Relaxed structures from a DFT study of a neutral Al atom on Si's site in H-covered Si(001)-2×1, strained by +3.0% in its plane

They can include metastable forms and reference structures, such as a clean host or a free molecule. Learned potentials proposed many of the starting structures, and made any amorphous part.

A slab (AlH48Si223, net moment 0.9 μB), relaxed in r2SCAN+rVV10 with the first 64 atoms held:
272
Lattice="15.836 0 0 0 15.836 0 0 0 32.5" pbc="T T F"
H 1.154 1.98 6
H 2.805 1.98 6
H 5.113 1.98 6
H 6.764 1.98 6
H 9.072 1.98 6
H 10.723 1.98 6
H 13.031 1.98 6
H 14.682 1.98 6
H 1.154 5.939 6
H 2.805 5.939 6
H 5.113 5.939 6
H 6.764 5.939 6
H 9.072 5.939 6
H 10.723 5.939 6
H 13.031 5.939 6
H 14.682 5.939 6
H 1.154 9.898 6
H 2.805 9.898 6
H 5.113 9.898 6
H 6.764 9.898 6
H 9.072 9.898 6
H 10.723 9.898 6
H 13.031 9.898 6
H 14.682 9.898 6
H 1.154 13.857 6
H 2.805 13.857 6
H 5.113 13.857 6
H 6.764 13.857 6
H 9.072 13.857 6
H 10.723 13.857 6
H 13.031 13.857 6
H 14.682 13.857 6
Si 0 1.98 6.942
Si 3.959 1.98 6.942
Si 7.918 1.98 6.942
Si 11.877 1.98 6.942
Si 0 5.939 6.942
Si 3.959 5.939 6.942
Si 7.918 5.939 6.942
Si 11.877 5.939 6.942
Si 0 9.898 6.942
Si 3.959 9.898 6.942
Si 7.918 9.898 6.942
Si 11.877 9.898 6.942
Si 0 13.857 6.942
Si 3.959 13.857 6.942
Si 7.918 13.857 6.942
Si 11.877 13.857 6.942
Si 0 0 8.273
Si 3.959 0 8.273
Si 7.918 0 8.273
Si 11.877 0 8.273
Si 0 3.959 8.273
Si 3.959 3.959 8.273
Si 7.918 3.959 8.273
Si 11.877 3.959 8.273
Si 0 7.918 8.273
Si 3.959 7.918 8.273
Si 7.918 7.918 8.273
Si 11.877 7.918 8.273
Si 0 11.877 8.273
Si 3.959 11.877 8.273
Si 7.918 11.877 8.273
Si 11.877 11.877 8.273
Si 1.979 0.001 9.597
Si 5.938 0.001 9.604
Si 9.897 0.001 9.598
Si 13.856 0.001 9.604
Si 1.979 3.96 9.597
Si 5.938 3.96 9.604
Si 9.897 3.96 9.598
Si 13.856 3.96 9.604
Si 1.98 7.917 9.597
Si 5.939 7.918 9.604
Si 9.898 7.918 9.597
Si 13.857 7.918 9.604
Si 1.98 11.876 9.597
Si 5.939 11.876 9.604
Si 9.898 11.876 9.598
Si 13.857 11.877 9.604
Si 1.979 1.981 10.923
Si 5.939 1.98 10.935
Si 9.898 1.98 10.923
Si 13.856 1.981 10.935
Si 1.98 5.939 10.924
Si 5.939 5.938 10.935
Si 9.898 5.939 10.923
Si 13.856 5.939 10.935
Si 1.98 9.896 10.923
Si 5.939 9.896 10.935
Si 9.898 9.897 10.923
Si 13.856 9.897 10.935
Si 1.98 13.856 10.92
Si 5.939 13.856 10.934
Si 9.898 13.857 10.922
Si 13.856 13.857 10.934
Si 0.006 1.981 12.257
Si 3.952 1.982 12.257
Si 7.925 1.981 12.257
Si 11.869 1.982 12.257
Si 0.007 5.938 12.257
Si 3.953 5.939 12.257
Si 7.926 5.939 12.258
Si 11.87 5.939 12.258
Si 0.007 9.895 12.257
Si 3.953 9.896 12.257
Si 7.926 9.895 12.257
Si 11.87 9.896 12.257
Si 0.008 13.856 12.254
Si 3.951 13.857 12.254
Si 7.926 13.856 12.256
Si 11.869 13.857 12.256
Si 0.013 0 13.581
Si 3.946 0.001 13.58
Si 7.929 0.001 13.584
Si 11.866 0.002 13.584
Si 0.009 3.961 13.587
Si 3.95 3.961 13.587
Si 7.93 3.96 13.587
Si 11.866 3.961 13.587
Si 0.01 7.916 13.587
Si 3.95 7.917 13.587
Si 7.93 7.917 13.587
Si 11.866 7.917 13.587
Si 0.013 11.877 13.581
Si 3.946 11.877 13.581
Si 7.929 11.875 13.584
Si 11.866 11.877 13.584
Si 1.979 0.001 14.934
Si 5.936 -0.001 14.882
Si 9.897 0.003 14.936
Si 13.858 -0.001 14.883
Si 1.979 3.961 14.937
Si 5.941 3.962 14.892
Si 9.897 3.962 14.94
Si 13.854 3.961 14.892
Si 1.98 7.917 14.937
Si 5.941 7.917 14.892
Si 9.898 7.916 14.94
Si 13.855 7.916 14.892
Si 1.98 11.877 14.934
Si 5.937 11.879 14.883
Si 9.898 11.875 14.936
Si 13.859 11.878 14.883
Si 5.934 1.977 16.2
Si 13.862 1.977 16.201
Si 5.944 5.939 16.216
Si 13.851 5.939 16.216
Si 5.934 9.9 16.201
Si 13.861 9.901 16.201
Si 5.935 13.857 16.2
Si 13.86 13.857 16.2
Si 1.98 1.98 16.273
Si 9.898 1.983 16.277
Si 1.98 5.939 16.277
Si 9.898 5.939 16.283
Si 1.979 9.897 16.273
Si 9.898 9.895 16.278
Si 1.98 13.857 16.27
Si 9.898 13.857 16.271
Si 3.996 1.981 17.566
Si 7.874 1.978 17.562
Si 11.921 1.978 17.563
Si 15.8 1.98 17.566
Si 3.997 5.939 17.571
Si 7.888 5.939 17.584
Si 11.907 5.939 17.584
Si 15.798 5.939 17.571
Si 3.996 9.898 17.566
Si 7.875 9.9 17.563
Si 11.921 9.899 17.563
Si 15.8 9.897 17.566
Si 3.994 13.857 17.564
Si 7.878 13.858 17.559
Si 11.918 13.856 17.559
Si 15.801 13.857 17.564
Si 4.01 0 18.892
Si 15.786 0 18.892
Si 7.87 3.949 18.9
Si 11.927 3.949 18.901
Si 4.013 3.958 18.897
Si 15.783 3.958 18.897
Si 4.012 7.92 18.897
Si 7.869 7.928 18.901
Si 11.926 7.928 18.901
Si 15.783 7.919 18.897
Si 4.009 11.878 18.892
Si 7.865 11.881 18.888
Si 11.929 11.88 18.888
Si 15.785 11.878 18.892
Si 7.866 15.834 18.888
Si 11.93 15.833 18.888
Si 1.98 0.001 20.106
Si 9.898 3.894 20.106
Si 1.98 3.958 20.104
Si 1.979 7.92 20.105
Si 9.897 7.985 20.106
Si 1.979 11.877 20.106
Si 9.898 11.901 20.1
Si 9.898 15.813 20.1
Si 5.938 0 20.326
Si 13.857 0 20.326
Si 5.939 3.964 20.338
Si 13.856 3.963 20.338
Si 5.939 7.915 20.338
Si 13.856 7.914 20.338
Si 5.938 11.878 20.327
Si 13.857 11.878 20.327
Si 9.899 1.939 21.373
Si 1.98 1.98 21.391
Si 1.98 5.939 21.385
Al 9.898 5.938 21.43
Si 1.979 9.898 21.392
Si 9.897 9.94 21.374
Si 1.98 13.857 21.389
Si 9.898 13.857 21.386
Si 5.944 1.978 21.7
Si 13.853 1.977 21.7
Si 5.92 5.939 21.728
Si 13.875 5.939 21.728
Si 5.943 9.901 21.7
Si 13.852 9.9 21.701
Si 5.941 13.858 21.698
Si 13.855 13.857 21.698
Si 0.132 1.979 22.88
Si 3.829 1.979 22.88
Si 8.06 1.983 22.874
Si 11.737 1.981 22.875
Si 0.152 5.939 22.875
Si 3.808 5.939 22.875
Si 0.131 9.898 22.881
Si 3.828 9.898 22.88
Si 8.058 9.897 22.875
Si 11.736 9.895 22.875
Si 0.133 13.857 22.88
Si 3.827 13.856 22.88
Si 8.054 13.858 22.88
Si 11.741 13.856 22.88
Si 7.961 5.942 22.954
Si 11.834 5.939 22.954
Si 0.771 0 24.055
Si 3.189 0 24.055
Si 8.688 0.004 24.053
Si 11.108 0.002 24.053
Si 0.772 3.958 24.055
Si 3.188 3.958 24.056
Si 8.683 3.963 24.064
Si 11.114 3.961 24.065
Si 0.772 7.919 24.056
Si 3.187 7.919 24.056
Si 8.681 7.918 24.066
Si 11.112 7.916 24.065
Si 0.77 11.878 24.056
Si 3.189 11.877 24.055
Si 8.687 11.877 24.054
Si 11.107 11.875 24.054
H 8.229 3.862 25.485
H 11.565 3.857 25.487
H 0.269 3.96 25.462
H 3.691 3.961 25.462
H 0.269 7.916 25.462
H 3.69 7.917 25.462
H 8.228 8.022 25.488
H 11.565 8.018 25.487
H 0.273 11.879 25.464
H 3.686 11.879 25.464
H 8.189 11.883 25.462
H 11.605 11.882 25.462
H 0.273 15.833 25.464
H 3.686 15.833 25.463
H 8.19 15.831 25.462
H 11.606 15.831 25.462

A slab (AlH48Si223), relaxed in r2SCAN+rVV10 with the first 64 atoms held:
272
Lattice="15.836 0 0 0 15.836 0 0 0 32.5" pbc="T T F"
H 1.154 1.98 6
H 2.805 1.98 6
H 5.113 1.98 6
H 6.764 1.98 6
H 9.072 1.98 6
H 10.723 1.98 6
H 13.031 1.98 6
H 14.682 1.98 6
H 1.154 5.939 6
H 2.805 5.939 6
H 5.113 5.939 6
H 6.764 5.939 6
H 9.072 5.939 6
H 10.723 5.939 6
H 13.031 5.939 6
H 14.682 5.939 6
H 1.154 9.898 6
H 2.805 9.898 6
H 5.113 9.898 6
H 6.764 9.898 6
H 9.072 9.898 6
H 10.723 9.898 6
H 13.031 9.898 6
H 14.682 9.898 6
H 1.154 13.857 6
H 2.805 13.857 6
H 5.113 13.857 6
H 6.764 13.857 6
H 9.072 13.857 6
H 10.723 13.857 6
H 13.031 13.857 6
H 14.682 13.857 6
Si 0 1.98 6.942
Si 3.959 1.98 6.942
Si 7.918 1.98 6.942
Si 11.877 1.98 6.942
Si 0 5.939 6.942
Si 3.959 5.939 6.942
Si 7.918 5.939 6.942
Si 11.877 5.939 6.942
Si 0 9.898 6.942
Si 3.959 9.898 6.942
Si 7.918 9.898 6.942
Si 11.877 9.898 6.942
Si 0 13.857 6.942
Si 3.959 13.857 6.942
Si 7.918 13.857 6.942
Si 11.877 13.857 6.942
Si 0 0 8.273
Si 3.959 0 8.273
Si 7.918 0 8.273
Si 11.877 0 8.273
Si 0 3.959 8.273
Si 3.959 3.959 8.273
Si 7.918 3.959 8.273
Si 11.877 3.959 8.273
Si 0 7.918 8.273
Si 3.959 7.918 8.273
Si 7.918 7.918 8.273
Si 11.877 7.918 8.273
Si 0 11.877 8.273
Si 3.959 11.877 8.273
Si 7.918 11.877 8.273
Si 11.877 11.877 8.273
Si 1.98 0 9.598
Si 5.939 0 9.604
Si 9.897 0 9.598
Si 13.857 0 9.6
Si 1.98 3.959 9.598
Si 5.938 3.96 9.604
Si 9.897 3.959 9.598
Si 13.856 3.959 9.604
Si 1.98 7.918 9.598
Si 5.939 7.918 9.604
Si 9.898 7.918 9.598
Si 13.857 7.918 9.604
Si 1.98 11.877 9.598
Si 5.939 11.877 9.605
Si 9.898 11.877 9.598
Si 13.857 11.877 9.604
Si 1.981 1.979 10.923
Si 5.939 1.979 10.934
Si 9.897 1.98 10.924
Si 13.857 1.977 10.93
Si 1.981 5.939 10.924
Si 5.939 5.939 10.935
Si 9.896 5.939 10.924
Si 13.856 5.939 10.934
Si 1.981 9.897 10.924
Si 5.939 9.897 10.935
Si 9.896 9.897 10.924
Si 13.857 9.897 10.934
Si 1.981 13.856 10.924
Si 5.938 13.857 10.934
Si 9.896 13.857 10.923
Si 13.856 13.859 10.93
Si 0.005 1.976 12.252
Si 3.953 1.98 12.258
Si 7.924 1.98 12.258
Si 11.872 1.977 12.253
Si 0.007 5.938 12.256
Si 3.953 5.94 12.259
Si 7.924 5.939 12.259
Si 11.87 5.939 12.256
Si 0.007 9.897 12.256
Si 3.953 9.897 12.259
Si 7.924 9.897 12.259
Si 11.87 9.898 12.256
Si 0.005 13.859 12.253
Si 3.954 13.856 12.258
Si 7.924 13.856 12.258
Si 11.872 13.86 12.253
Si 0.011 0 13.584
Si 3.95 0 13.586
Si 7.927 0 13.586
Si 11.867 0 13.584
Si 0.007 3.954 13.578
Si 3.95 3.96 13.586
Si 7.927 3.959 13.586
Si 11.87 3.955 13.578
Si 0.011 7.918 13.585
Si 3.951 7.918 13.588
Si 7.927 7.918 13.588
Si 11.866 7.918 13.585
Si 0.007 11.881 13.578
Si 3.95 11.877 13.586
Si 7.927 11.876 13.586
Si 11.87 11.882 13.578
Si 1.981 0 14.936
Si 5.939 0 14.894
Si 9.897 0 14.936
Si 13.857 0 14.888
Si 1.974 3.953 14.926
Si 5.939 3.964 14.896
Si 9.903 3.953 14.926
Si 13.856 3.958 14.887
Si 1.98 7.918 14.937
Si 5.939 7.918 14.896
Si 9.897 7.918 14.937
Si 13.857 7.918 14.889
Si 1.974 11.883 14.926
Si 5.939 11.873 14.896
Si 9.903 11.883 14.926
Si 13.857 11.878 14.887
Si 5.939 1.981 16.21
Si 13.857 1.98 16.205
Si 5.939 5.942 16.219
Si 13.857 5.937 16.206
Si 5.939 9.894 16.219
Si 13.856 9.899 16.206
Si 5.938 13.855 16.21
Si 13.856 13.856 16.205
Si 1.982 1.98 16.272
Si 9.895 1.98 16.272
Si 1.976 5.927 16.262
Si 9.902 5.927 16.262
Si 1.975 9.909 16.262
Si 9.902 9.909 16.262
Si 1.982 13.856 16.272
Si 9.895 13.856 16.272
Si 3.996 1.983 17.573
Si 7.881 1.983 17.573
Si 11.911 1.981 17.564
Si 15.802 1.982 17.563
Si 3.977 5.942 17.561
Si 7.9 5.942 17.561
Si 11.912 5.94 17.564
Si 15.802 5.94 17.564
Si 3.977 9.894 17.561
Si 7.9 9.894 17.561
Si 11.912 9.896 17.564
Si 15.802 9.896 17.564
Si 3.996 13.853 17.573
Si 7.881 13.853 17.573
Si 11.911 13.854 17.563
Si 15.802 13.855 17.564
Si 4.012 0 18.897
Si 7.865 0 18.897
Si 11.923 -0.001 18.887
Si 15.789 0 18.887
Si 4.015 3.965 18.899
Si 7.863 3.965 18.899
Si 11.925 3.96 18.892
Si 15.789 3.961 18.892
Si 3.964 7.918 18.874
Si 7.913 7.918 18.874
Si 11.936 7.918 18.899
Si 15.776 7.918 18.899
Si 4.014 11.871 18.899
Si 7.862 11.871 18.899
Si 11.924 11.875 18.892
Si 15.788 11.876 18.892
Si 1.98 0 20.109
Si 9.897 0 20.109
Si 1.982 3.963 20.109
Si 9.895 3.962 20.11
Si 1.966 7.919 20.099
Si 9.911 7.918 20.099
Si 1.982 11.874 20.109
Si 9.895 11.873 20.109
Si 5.938 0 20.341
Si 13.856 0 20.314
Si 13.857 3.961 20.322
Si 13.857 7.918 20.321
Si 13.856 11.875 20.322
Si 5.939 3.947 20.354
Al 5.938 7.918 20.36
Si 5.938 11.889 20.354
Si 1.978 1.982 21.391
Si 9.899 1.98 21.391
Si 1.989 5.939 21.398
Si 9.888 5.939 21.399
Si 1.988 9.897 21.398
Si 9.888 9.897 21.398
Si 1.978 13.855 21.391
Si 9.898 13.854 21.391
Si 5.939 1.971 21.706
Si 13.857 1.976 21.686
Si 13.857 5.94 21.696
Si 13.856 9.896 21.696
Si 5.938 13.865 21.706
Si 13.856 13.86 21.685
Si 5.939 5.88 21.755
Si 5.938 9.956 21.755
Si 0.124 1.977 22.872
Si 3.818 1.982 22.89
Si 8.059 1.982 22.891
Si 11.753 1.976 22.872
Si 0.132 5.937 22.878
Si 3.827 5.913 22.91
Si 8.051 5.913 22.911
Si 11.745 5.936 22.878
Si 0.131 9.9 22.878
Si 3.826 9.923 22.911
Si 8.05 9.922 22.911
Si 11.745 9.899 22.878
Si 0.124 13.86 22.872
Si 3.818 13.853 22.89
Si 8.059 13.853 22.89
Si 11.753 13.858 22.872
Si 0.757 0 24.051
Si 3.176 0 24.056
Si 8.701 0 24.057
Si 11.12 -0.001 24.051
Si 3.152 3.948 24.082
Si 8.725 3.948 24.083
Si 0.739 3.952 24.06
Si 11.138 3.951 24.061
Si 0.768 7.918 24.054
Si 3.189 7.918 24.059
Si 8.688 7.918 24.059
Si 11.108 7.917 24.054
Si 0.738 11.885 24.061
Si 3.151 11.888 24.082
Si 8.724 11.887 24.082
Si 11.138 11.884 24.061
H 0.252 0 25.457
H 3.665 0 25.468
H 8.212 0 25.468
H 11.625 -0.001 25.457
H 0.213 3.944 25.458
H 3.64 3.926 25.494
H 8.237 3.925 25.494
H 11.665 3.943 25.459
H 0.262 7.918 25.459
H 3.664 7.919 25.475
H 8.213 7.917 25.476
H 11.614 7.917 25.46
H 0.211 11.892 25.459
H 3.639 11.911 25.494
H 8.238 11.909 25.495
H 11.664 11.891 25.459

A slab (AlH48Si223, net moment 1 μB), relaxed in r2SCAN+rVV10 with the first 64 atoms held:
272
Lattice="15.836 0 0 0 15.836 0 0 0 32.5" pbc="T T F"
H 1.154 1.98 6
H 2.805 1.98 6
H 5.113 1.98 6
H 6.764 1.98 6
H 9.072 1.98 6
H 10.723 1.98 6
H 13.031 1.98 6
H 14.682 1.98 6
H 1.154 5.939 6
H 2.805 5.939 6
H 5.113 5.939 6
H 6.764 5.939 6
H 9.072 5.939 6
H 10.723 5.939 6
H 13.031 5.939 6
H 14.682 5.939 6
H 1.154 9.898 6
H 2.805 9.898 6
H 5.113 9.898 6
H 6.764 9.898 6
H 9.072 9.898 6
H 10.723 9.898 6
H 13.031 9.898 6
H 14.682 9.898 6
H 1.154 13.857 6
H 2.805 13.857 6
H 5.113 13.857 6
H 6.764 13.857 6
H 9.072 13.857 6
H 10.723 13.857 6
H 13.031 13.857 6
H 14.682 13.857 6
Si 0 1.98 6.942
Si 3.959 1.98 6.942
Si 7.918 1.98 6.942
Si 11.877 1.98 6.942
Si 0 5.939 6.942
Si 3.959 5.939 6.942
Si 7.918 5.939 6.942
Si 11.877 5.939 6.942
Si 0 9.898 6.942
Si 3.959 9.898 6.942
Si 7.918 9.898 6.942
Si 11.877 9.898 6.942
Si 0 13.857 6.942
Si 3.959 13.857 6.942
Si 7.918 13.857 6.942
Si 11.877 13.857 6.942
Si 0 0 8.273
Si 3.959 0 8.273
Si 7.918 0 8.273
Si 11.877 0 8.273
Si 0 3.959 8.273
Si 3.959 3.959 8.273
Si 7.918 3.959 8.273
Si 11.877 3.959 8.273
Si 0 7.918 8.273
Si 3.959 7.918 8.273
Si 7.918 7.918 8.273
Si 11.877 7.918 8.273
Si 0 11.877 8.273
Si 3.959 11.877 8.273
Si 7.918 11.877 8.273
Si 11.877 11.877 8.273
Si 1.98 0 9.595
Si 5.939 0 9.604
Si 9.898 0 9.598
Si 13.856 0 9.604
Si 1.979 3.96 9.597
Si 5.938 3.96 9.604
Si 9.897 3.96 9.598
Si 13.856 3.96 9.604
Si 1.98 7.918 9.597
Si 5.939 7.918 9.604
Si 9.898 7.918 9.598
Si 13.857 7.918 9.604
Si 1.98 11.876 9.597
Si 5.939 11.876 9.604
Si 9.898 11.876 9.598
Si 13.857 11.876 9.604
Si 1.98 1.979 10.919
Si 5.94 1.98 10.934
Si 9.898 1.98 10.923
Si 13.855 1.98 10.935
Si 1.979 5.939 10.923
Si 5.94 5.939 10.936
Si 9.898 5.939 10.924
Si 13.855 5.939 10.936
Si 1.98 9.897 10.923
Si 5.94 9.897 10.936
Si 9.897 9.897 10.924
Si 13.855 9.897 10.936
Si 1.98 13.857 10.919
Si 5.94 13.856 10.935
Si 9.897 13.856 10.923
Si 13.855 13.856 10.934
Si 0.008 1.977 12.253
Si 3.951 1.978 12.252
Si 7.926 1.98 12.258
Si 11.869 1.981 12.258
Si 0.007 5.939 12.257
Si 3.952 5.939 12.257
Si 7.926 5.94 12.259
Si 11.869 5.94 12.259
Si 0.007 9.897 12.257
Si 3.953 9.897 12.257
Si 7.926 9.896 12.259
Si 11.869 9.896 12.259
Si 0.008 13.858 12.252
Si 3.951 13.858 12.253
Si 7.926 13.855 12.258
Si 11.869 13.856 12.258
Si 0.011 0 13.582
Si 3.948 0 13.582
Si 7.929 0 13.585
Si 11.866 0 13.585
Si 0.014 3.957 13.58
Si 3.946 3.957 13.579
Si 7.93 3.96 13.587
Si 11.865 3.961 13.587
Si 0.009 7.918 13.587
Si 3.95 7.918 13.587
Si 7.93 7.918 13.589
Si 11.865 7.918 13.589
Si 0.013 11.879 13.579
Si 3.946 11.879 13.58
Si 7.93 11.875 13.587
Si 11.865 11.876 13.587
Si 1.98 0 14.933
Si 5.938 0.001 14.886
Si 9.898 0 14.937
Si 13.857 0 14.886
Si 1.979 3.957 14.934
Si 5.934 3.954 14.882
Si 9.897 3.965 14.944
Si 13.86 3.954 14.883
Si 1.98 7.918 14.937
Si 5.941 7.918 14.894
Si 9.898 7.918 14.945
Si 13.854 7.918 14.894
Si 1.98 11.879 14.934
Si 5.935 11.882 14.883
Si 9.898 11.871 14.944
Si 13.861 11.882 14.882
Si 5.937 1.978 16.203
Si 13.859 1.978 16.203
Si 5.933 5.93 16.201
Si 13.862 5.93 16.201
Si 5.933 9.906 16.201
Si 13.862 9.907 16.201
Si 5.936 13.858 16.203
Si 13.858 13.858 16.203
Si 1.98 1.978 16.272
Si 9.897 1.981 16.275
Si 1.98 5.936 16.273
Si 9.897 5.945 16.29
Si 1.979 9.9 16.273
Si 9.898 9.892 16.29
Si 1.979 13.858 16.272
Si 9.897 13.855 16.275
Si 3.995 1.979 17.566
Si 7.879 1.98 17.566
Si 11.916 1.979 17.566
Si 15.8 1.978 17.566
Si 3.994 5.938 17.567
Si 7.869 5.941 17.571
Si 11.926 5.94 17.571
Si 15.801 5.938 17.567
Si 3.994 9.898 17.567
Si 7.869 9.896 17.571
Si 11.927 9.895 17.57
Si 15.801 9.898 17.567
Si 3.995 13.858 17.566
Si 7.879 13.857 17.565
Si 11.916 13.856 17.565
Si 15.8 13.857 17.566
Si 4.01 0 18.895
Si 7.866 0.001 18.891
Si 11.929 -0.001 18.891
Si 15.785 0 18.895
Si 4.009 3.957 18.894
Si 7.867 3.957 18.896
Si 11.928 3.956 18.895
Si 15.787 3.957 18.894
Si 3.992 7.918 18.898
Si 7.785 7.918 18.886
Si 12.01 7.918 18.885
Si 15.803 7.918 18.897
Si 4.008 11.879 18.894
Si 7.866 11.88 18.895
Si 11.928 11.879 18.895
Si 15.786 11.879 18.894
Si 1.979 0 20.109
Si 9.897 0 20.104
Si 9.897 3.922 20.115
Si 1.98 3.958 20.109
Si 1.979 7.918 20.109
Al 9.898 7.918 20.098
Si 1.979 11.878 20.109
Si 9.897 11.914 20.115
Si 5.939 0 20.331
Si 13.856 0 20.331
Si 5.937 3.957 20.33
Si 13.858 3.957 20.33
Si 5.903 7.918 20.329
Si 13.892 7.917 20.328
Si 5.937 11.879 20.33
Si 13.858 11.879 20.33
Si 1.979 1.979 21.394
Si 9.898 1.957 21.391
Si 1.979 5.938 21.393
Si 9.898 5.864 21.4
Si 1.979 9.898 21.393
Si 9.895 9.973 21.4
Si 1.979 13.857 21.394
Si 9.897 13.879 21.391
Si 5.94 1.979 21.704
Si 13.855 1.978 21.704
Si 5.94 5.934 21.704
Si 13.855 5.934 21.704
Si 5.939 9.902 21.705
Si 13.854 9.902 21.704
Si 5.94 13.858 21.704
Si 13.854 13.857 21.703
Si 0.133 1.979 22.884
Si 3.826 1.979 22.885
Si 8.054 1.98 22.886
Si 11.741 1.979 22.886
Si 0.133 5.935 22.883
Si 3.826 5.935 22.883
Si 8.053 5.917 22.89
Si 11.742 5.915 22.892
Si 0.132 9.901 22.883
Si 3.825 9.901 22.883
Si 8.052 9.921 22.892
Si 11.741 9.919 22.89
Si 0.132 13.857 22.884
Si 3.826 13.857 22.885
Si 8.054 13.857 22.886
Si 11.74 13.856 22.886
Si 8.689 7.918 24.034
Si 11.105 7.917 24.034
Si 0.77 0 24.06
Si 3.188 0 24.06
Si 8.687 0 24.062
Si 11.108 -0.001 24.062
Si 8.686 3.948 24.086
Si 11.11 3.947 24.086
Si 0.771 3.958 24.061
Si 3.188 3.958 24.061
Si 0.77 7.918 24.055
Si 3.189 7.918 24.055
Si 0.77 11.878 24.061
Si 3.188 11.878 24.061
Si 8.685 11.889 24.087
Si 11.108 11.887 24.086
H 8.203 7.917 25.448
H 11.591 7.918 25.447
H 0.273 0 25.469
H 3.685 0 25.469
H 8.19 0 25.471
H 11.604 0 25.471
H 8.185 3.901 25.494
H 11.609 3.899 25.494
H 0.273 3.955 25.469
H 3.686 3.955 25.47
H 0.275 7.917 25.465
H 3.684 7.919 25.465
H 0.272 11.88 25.47
H 3.685 11.881 25.47
H 8.185 11.936 25.495
H 11.609 11.933 25.493
